Relaxed crystal structures

TlCl (Pm-3m), relaxed in r2SCAN:
{"group": "Pm-3m", "cell": {"a": 3.839}, "sites": [["Tl", "1a", 0, 0, 0], ["Cl", "1b", 0.5, 0.5, 0.5]]}

Tl3InBrCl3 (R3m), relaxed in r2SCAN+rVV10:
{"group": "R3m", "cell": {"a": 5.412, "c": 26.592}, "sites": [["In", "3a", 0, 0, 0.9977], ["Tl", "3a", 0, 0, 0.2534], ["Tl", "3a", 0, 0, 0.5033], ["Tl", "3a", 0, 0, 0.7472], ["Br", "3a", 0, 0, 0.1265], ["Cl", "3a", 0, 0, 0.3748], ["Cl", "3a", 0, 0, 0.6264], ["Cl", "3a", 0, 0, 0.879]]}

Tl4InBrCl4 (R-3m), relaxed in r2SCAN+rVV10:
{"group": "R-3m", "cell": {"a": 5.402, "c": 33.169}, "sites": [["In", "3a", 0, 0, 0], ["Tl", "6c", 0, 0, 0.2025], ["Tl", "6c", 0, 0, 0.3978], ["Cl", "6c", 0, 0, 0.098], ["Cl", "6c", 0, 0, 0.3006], ["Br", "3b", 0, 0, 0.5]]}

Tl3InCl4 (P4mm), relaxed in r2SCAN+rVV10:
{"group": "P4mm", "cell": {"a": 7.569, "c": 3.847}, "sites": [["In", "1a", 0, 0, 0.11], ["Tl", "2c", 0.5, 0, 0.9122], ["Tl", "1b", 0.5, 0.5, -0.0337], ["Cl", "4d", 0.2522, 0.2522, 0.4462]]}
